Relaxed structures from a DFT study of Ti at the coincidence interface of Mo(110) with β-Si3N4(0001)

They can include metastable forms and reference structures, such as a clean host or a free molecule. Learned potentials proposed many of the starting structures, and made any amorphous part.

A slab (Mo89N64Si48Ti), relaxed in r2SCAN with the first 43 atoms held:
202
Lattice="0 7.7175 0 -13.6428 0 0 0 0 36.51" pbc="T T F"
N -2.222 1.028 15.489
N -11.529 1.501 15.456
N -6.637 1.457 15.515
Si -1.19 2.458 15.539
N -9.056 4.964 15.523
N -4.761 5.199 15.489
N -13.46 5.405 15.544
Si -8.401 1.648 15.637
Si -4.013 3.615 15.604
N -2.261 3.849 15.639
Si -1.586 5.47 15.646
Si -10.848 7.625 15.613
Si -7.99 6.339 15.655
N -9.079 0.025 15.752
Si -12.052 2.371 16.849
Si -2.784 0.249 16.934
Si -5.623 1.343 16.92
N -0.108 2.521 16.851
Si -5.175 6.053 16.932
N -4.514 7.683 16.855
N -8.998 2.539 17.006
N -4.45 2.666 16.996
N -11.335 4.028 17.02
Si -9.538 4.213 17.011
Si -12.49 5.491 16.966
N -6.906 6.341 17.044
N -11.491 6.929 17.059
N -2.11 6.243 17.164
Mo -10.009 7.399 18.808
Mo -0.08 2.378 18.908
Mo -10.734 2.497 18.911
Mo -8.019 2.453 18.875
Mo -2.741 2.455 18.899
Mo -0.84 5.131 18.929
Mo -3.559 5.167 18.913
Mo -12.633 7.645 18.93
Mo -7.268 7.608 18.887
Mo -5.392 2.706 18.978
Mo -6.336 5.132 18.998
Mo -1.684 7.586 19.049
Mo -4.545 7.692 19.109
Mo -11.815 4.852 19.179
Mo -9.018 5.067 19.243
N -2.41 3.797 6.496
N -9.097 0.029 6.712
N -1.874 0.227 6.807
N -11.557 1.437 6.894
N -6.64 1.445 6.903
N -9.15 4.947 6.907
N -4.886 5.223 6.892
Si -10.786 0.058 7.144
Si -8.217 1.483 7.144
Si -3.952 3.922 7.078
N -0.085 5.213 7.129
Si -8.269 6.264 7.15
Si -1.35 6.43 7.172
Si -0.991 3.717 7.251
N -4.593 0.026 8.236
Si -5.609 1.452 8.236
Si -12.099 2.283 8.239
Si -5.3 6.111 8.23
Si -2.848 0.129 8.268
N -0.217 2.624 8.312
N -4.469 2.808 8.322
N -11.4 3.898 8.255
Si -9.631 4.082 8.262
N -11.386 6.698 8.349
N -8.932 2.447 8.363
Si -12.441 5.278 8.378
N -7.087 6.366 8.372
N -2.232 6.222 8.601
N -2.276 1.004 9.721
Si -1.246 2.4 9.744
N -2.27 3.824 9.748
N -9.124 0.025 9.76
N -11.675 1.431 9.753
N -6.596 1.494 9.769
Si -8.353 1.641 9.827
Si -4.067 3.679 9.781
N -9.121 4.884 9.785
N -4.856 5.258 9.765
N -13.418 5.353 9.848
Si -8.07 6.301 9.832
Si -10.895 7.574 9.832
Si -1.564 5.426 9.913
N -4.567 0.004 11.194
Si -2.807 0.184 11.186
Si -5.607 1.429 11.198
Si -12.131 2.286 11.191
N -0.251 2.417 11.191
N -4.536 2.831 11.228
N -11.396 3.889 11.228
Si -9.633 4.071 11.231
Si -5.297 6.114 11.199
N -8.873 2.476 11.256
Si -12.431 5.311 11.272
N -7.071 6.307 11.255
N -2.059 6.304 11.317
N -11.371 6.725 11.268
N -2.283 1.023 12.634
N -11.609 1.448 12.632
Si -1.235 2.44 12.641
N -4.816 5.254 12.648
N -9.089 0.032 12.724
N -6.6 1.466 12.653
Si -8.361 1.639 12.706
Si -4.037 3.67 12.676
N -2.274 3.861 12.685
N -9.106 4.912 12.672
N -13.426 5.346 12.71
Si -1.559 5.468 12.746
Si -8.046 6.323 12.715
Si -10.846 7.578 12.706
Si -12.103 2.324 14.049
N -4.564 0 14.108
Si -2.804 0.191 14.077
Si -5.608 1.426 14.087
N -0.224 2.45 14.062
N -8.862 2.483 14.147
N -4.523 2.81 14.117
N -11.38 3.932 14.144
Si -9.604 4.088 14.126
Si -12.423 5.352 14.132
Si -5.284 6.102 14.091
N -7.044 6.314 14.15
N -2.077 6.306 14.178
N -11.358 6.758 14.162
Mo -11.742 1.157 21.084
Mo -9.007 1.201 21.108
Mo -1.758 3.776 21.104
Mo -13.569 6.317 21.147
Mo -6.295 1.24 21.184
Mo -3.562 1.245 21.16
Mo -0.848 1.192 21.207
Mo -12.67 3.708 21.192
Mo -7.191 3.769 21.233
Mo -4.475 3.812 21.183
Mo -10.843 6.345 21.19
Mo -2.663 6.337 21.179
Mo -8.095 6.413 21.23
Mo -5.405 6.359 21.187
Mo -9.902 3.724 21.252
Mo -13.573 2.462 23.393
Mo -10.842 2.468 23.404
Mo -8.106 2.48 23.425
Mo -5.372 2.489 23.406
Mo -2.657 2.495 23.4
Mo -0.837 5.049 23.393
Mo -11.76 5.053 23.41
Mo -9.033 5.063 23.428
Mo -6.301 5.057 23.418
Mo -3.564 5.063 23.399
Mo -12.658 7.617 23.406
Mo -9.945 7.636 23.398
Mo -7.209 7.642 23.399
Mo -4.475 7.635 23.416
Mo -1.748 7.629 23.392
Mo -11.757 1.191 25.63
Mo -9.029 1.196 25.638
Mo -6.296 1.202 25.636
Mo -3.561 1.201 25.625
Mo -0.838 1.2 25.625
Mo -12.663 3.769 25.635
Mo -9.935 3.762 25.634
Mo -7.206 3.765 25.631
Mo -4.476 3.776 25.64
Mo -1.745 3.766 25.622
Mo -13.575 6.338 25.633
Mo -10.848 6.345 25.639
Mo -8.117 6.345 25.645
Mo -2.657 6.347 25.632
Mo -5.384 6.356 25.627
Mo -13.574 2.485 27.871
Mo -10.843 2.478 27.879
Mo -8.109 2.479 27.877
Mo -5.38 2.475 27.871
Mo -2.657 2.487 27.871
Mo -11.745 5.053 27.875
Mo -9.033 5.056 27.875
Ti -6.296 5.056 27.857
Mo -3.559 5.057 27.867
Mo -0.851 5.056 27.876
Mo -12.667 7.625 27.875
Mo -9.939 7.623 27.877
Mo -7.211 7.639 27.874
Mo -4.489 7.633 27.875
Mo -1.754 7.634 27.874
Mo -11.754 1.189 30
Mo -9.032 1.191 30.009
Mo -6.297 1.195 30.008
Mo -3.563 1.205 30.008
Mo -0.847 1.206 29.999
Mo -7.213 3.749 30.012
Mo -12.663 3.773 29.997
Mo -9.927 3.754 30.003
Mo -4.491 3.785 29.982
Mo -1.748 3.772 30.001
Mo -13.577 6.336 29.994
Mo -10.846 6.341 30.009
Mo -8.104 6.325 29.984
Mo -5.379 6.362 30.011
Mo -2.672 6.357 29.999
